Relaxed structures: Fm-3m Au(110) on C2/m HgCdO2(11-1)

8 cells of Au(110) on 4 of HgCdO2(11-1), with [1-11] along [1-10]; the film is strained by +0.0% and −3.7% in the plane and +2.7% along its normal. The learned potential PET-MAD placed the film on the substrate, for up to three pairs of terminations. DFT then relaxed up to 6 Å on each side of the interface, with the rest of the substrate held and the rest of the film rigid, and the same atoms of each slab alone.

The interface (Au64Cd32Hg32O64), relaxed in r2SCAN+rVV10:
192
Lattice="-6.944 0 0 -2.7824 -13.2698 0 0 0 46.08" pbc="T T F"
O -7.884 -8.02 6.543
O -4.412 -8.02 6.543
O -4.756 -1.385 6.543
O -1.284 -1.385 6.543
Hg -7.687 -12.729 6.915
Hg -4.215 -12.729 6.915
Hg -8.032 -6.094 6.915
Hg -4.56 -6.094 6.915
Cd -6.134 -9.318 7.042
Cd -2.662 -9.318 7.042
Cd -6.479 -2.683 7.042
Cd -3.007 -2.683 7.042
O -7.848 -10.799 7.349
O -4.376 -10.799 7.349
O -4.721 -4.164 7.349
O -1.249 -4.164 7.349
O -6.126 -9.127 9.315
O -2.654 -9.127 9.315
O -6.471 -2.492 9.315
O -2.999 -2.492 9.315
Cd -7.865 -10.557 9.711
Cd -4.393 -10.557 9.711
Cd -4.738 -3.922 9.711
Cd -1.266 -3.922 9.711
Hg -6.301 -7.227 9.785
Hg -2.829 -7.227 9.785
Hg -6.645 -0.592 9.785
Hg -3.173 -0.592 9.785
O -6.13 -11.963 10.252
O -2.658 -11.963 10.252
O -6.475 -5.328 10.252
O -3.003 -5.328 10.252
O -7.863 -10.204 11.986
O -4.391 -10.204 11.986
O -4.736 -3.569 11.986
O -1.264 -3.569 11.986
Cd -6.125 -11.619 12.55
Cd -2.654 -11.619 12.55
Hg -8.034 -8.302 12.55
Hg -4.562 -8.302 12.55
Cd -6.47 -4.984 12.55
Cd -2.998 -4.984 12.55
Hg -4.907 -1.667 12.55
Hg -1.435 -1.667 12.55
O -7.86 -13.034 13.113
O -4.388 -13.034 13.113
O -8.205 -6.399 13.113
O -4.732 -6.399 13.113
O -6.119 -11.198 14.819
O -2.647 -11.198 14.819
O -6.463 -4.563 14.819
O -2.992 -4.563 14.819
Cd -7.853 -12.613 15.382
Cd -4.381 -12.613 15.382
Hg -6.289 -9.295 15.382
Hg -2.817 -9.295 15.382
Cd -4.726 -5.978 15.382
Cd -1.254 -5.978 15.382
Hg -6.634 -2.66 15.382
Hg -3.162 -2.66 15.382
O -6.46 -7.393 15.946
O -2.988 -7.393 15.946
O -6.804 -0.758 15.946
O -3.333 -0.758 15.946
O -7.846 -12.191 17.652
O -4.374 -12.191 17.652
O -4.719 -5.557 17.652
O -1.247 -5.557 17.652
Hg -8.017 -10.289 18.215
Hg -4.545 -10.289 18.215
Cd -6.453 -6.971 18.215
Cd -2.981 -6.971 18.215
Hg -4.889 -3.654 18.215
Hg -1.417 -3.654 18.215
Cd -6.798 -0.337 18.215
Cd -3.326 -0.337 18.215
O -8.187 -8.386 18.778
O -4.715 -8.386 18.778
O -5.06 -1.751 18.778
O -1.588 -1.751 18.778
O -9.573 -13.185 20.484
O -6.101 -13.185 20.484
O -6.446 -6.55 20.484
O -2.974 -6.55 20.484
Hg -6.272 -11.283 21.048
Hg -2.8 -11.283 21.048
Cd -8.18 -7.965 21.048
Cd -4.708 -7.965 21.048
Hg -6.617 -4.648 21.048
Hg -3.145 -4.648 21.048
Cd -5.053 -1.33 21.048
Cd -1.581 -1.33 21.048
O -6.442 -9.38 21.611
O -2.97 -9.38 21.611
O -6.787 -2.745 21.611
O -3.315 -2.745 21.611
O -8.07 -7.581 23.325
O -4.604 -7.59 23.335
O -5.16 -0.957 23.331
O -1.675 -0.976 23.332
Hg -4.522 -12.346 23.847
Cd -2.841 -9.017 23.843
Hg -7.978 -12.334 23.88
Cd -6.335 -8.993 23.873
Hg -4.899 -5.708 23.854
Hg -1.424 -5.709 23.875
Cd -6.91 -2.403 23.852
Cd -3.435 -2.373 23.853
O -4.587 -10.434 24.333
O -5.179 -3.815 24.346
O -8.036 -10.435 24.424
O -1.731 -3.828 24.396
O -2.771 -8.655 26.112
O -6.993 -2.095 26.14
O -3.521 -2.012 26.13
O -6.242 -8.654 26.181
Cd -4.465 -10.053 26.554
Hg -3.201 -6.759 26.597
Cd -1.85 -3.464 26.633
Cd -5.253 -3.426 26.597
Hg -6.911 -0.173 26.622
Cd -7.953 -10.082 26.675
Hg -6.645 -6.793 26.819
Hg -3.415 -0.103 26.779
O -2.731 -11.486 27.103
O -7.027 -4.831 27.099
O -6.142 -11.411 27.238
O -3.63 -4.868 27.151
Au -7.417 -8.926 29.237
Au -4.831 -5.603 29.178
Au -7.159 -3.897 29.187
Au -2.54 -2.285 29.184
Au -4.829 -0.68 29.229
Au -2.918 -12.25 29.295
Au -5.208 -10.6 29.257
Au -2.618 -7.28 29.327
Au -5.032 -8.101 30.53
Au -5.268 -13.109 30.621
Au -7.513 -11.432 30.643
Au -2.822 -9.766 30.608
Au -7.205 -6.407 30.561
Au -2.54 -4.761 30.618
Au -4.835 -3.134 30.598
Au -7.149 -1.49 30.57
Au -2.9 -12.283 32.123
Au -5.139 -10.584 32.125
Au -4.918 -5.625 32.09
Au -7.182 -3.944 32.107
Au -7.383 -8.928 32.154
Au -2.663 -7.262 32.179
Au -2.525 -2.307 32.163
Au -4.793 -0.655 32.164
Au -5.218 -13.078 33.611
Au -7.476 -11.424 33.609
Au -2.788 -9.776 33.599
Au -5.032 -8.101 33.587
Au -7.268 -6.429 33.595
Au -2.598 -4.786 33.613
Au -4.87 -3.148 33.601
Au -7.124 -1.478 33.614
Au -2.868 -12.254 35.106
Au -5.124 -10.595 35.106
Au -7.38 -8.937 35.106
Au -2.693 -7.278 35.106
Au -4.949 -5.619 35.106
Au -7.205 -3.96 35.106
Au -2.517 -2.302 35.106
Au -4.774 -0.643 35.106
Au -5.212 -13.085 36.573
Au -7.468 -11.426 36.573
Au -2.781 -9.768 36.573
Au -5.037 -8.109 36.573
Au -7.293 -6.45 36.573
Au -2.605 -4.791 36.573
Au -4.861 -3.133 36.573
Au -7.118 -1.474 36.573
Au -2.868 -12.258 38.169
Au -5.124 -10.6 38.169
Au -7.38 -8.941 38.169
Au -2.692 -7.282 38.169
Au -4.949 -5.623 38.169
Au -7.205 -3.965 38.169
Au -2.517 -2.306 38.169
Au -4.773 -0.647 38.169
Au -5.208 -13.089 39.504
Au -7.465 -11.43 39.504
Au -2.777 -9.771 39.504
Au -5.033 -8.113 39.504
Au -7.289 -6.454 39.504
Au -2.601 -4.795 39.504
Au -4.857 -3.136 39.504
Au -7.114 -1.478 39.504

The strained slab of Fm-3m Au(110) alone (Au64), relaxed in r2SCAN+rVV10:
64
Lattice="-6.944 0 0 -2.7824 -13.2698 0 0 0 24" pbc="T T F"
Au -2.901 -12.246 6.888
Au -5.153 -10.585 6.884
Au -7.402 -8.918 6.881
Au -2.714 -7.26 6.88
Au -4.977 -5.608 6.881
Au -7.234 -3.949 6.883
Au -2.544 -2.286 6.885
Au -4.803 -0.63 6.888
Au -5.241 -13.071 8.219
Au -7.496 -11.411 8.207
Au -2.804 -9.752 8.2
Au -5.057 -8.094 8.208
Au -7.316 -6.435 8.218
Au -2.631 -4.778 8.209
Au -4.888 -3.121 8.206
Au -7.145 -1.463 8.216
Au -2.882 -12.246 9.798
Au -5.136 -10.585 9.794
Au -7.397 -8.933 9.792
Au -2.71 -7.274 9.795
Au -4.963 -5.611 9.797
Au -7.221 -3.953 9.796
Au -2.539 -2.301 9.796
Au -4.793 -0.64 9.799
Au -5.225 -13.08 11.241
Au -7.477 -11.42 11.241
Au -2.789 -9.763 11.245
Au -5.047 -8.105 11.243
Au -7.303 -6.448 11.242
Au -2.614 -4.789 11.244
Au -4.873 -3.129 11.247
Au -7.132 -1.47 11.245
Au -2.874 -12.255 12.767
Au -5.13 -10.596 12.767
Au -7.386 -8.937 12.767
Au -2.699 -7.279 12.767
Au -4.955 -5.62 12.767
Au -7.211 -3.961 12.767
Au -2.523 -2.302 12.767
Au -4.779 -0.644 12.767
Au -5.218 -13.086 14.235
Au -7.474 -11.427 14.235
Au -2.787 -9.768 14.235
Au -5.043 -8.11 14.235
Au -7.299 -6.451 14.235
Au -2.611 -4.792 14.235
Au -4.867 -3.134 14.235
Au -7.124 -1.475 14.235
Au -2.874 -12.259 15.831
Au -5.13 -10.6 15.831
Au -7.386 -8.942 15.831
Au -2.698 -7.283 15.831
Au -4.955 -5.624 15.831
Au -7.211 -3.965 15.831
Au -2.523 -2.307 15.831
Au -4.779 -0.648 15.831
Au -5.214 -13.09 17.166
Au -7.47 -11.431 17.166
Au -2.783 -9.772 17.166
Au -5.039 -8.114 17.166
Au -7.295 -6.455 17.166
Au -2.607 -4.796 17.166
Au -4.863 -3.137 17.166
Au -7.12 -1.479 17.166
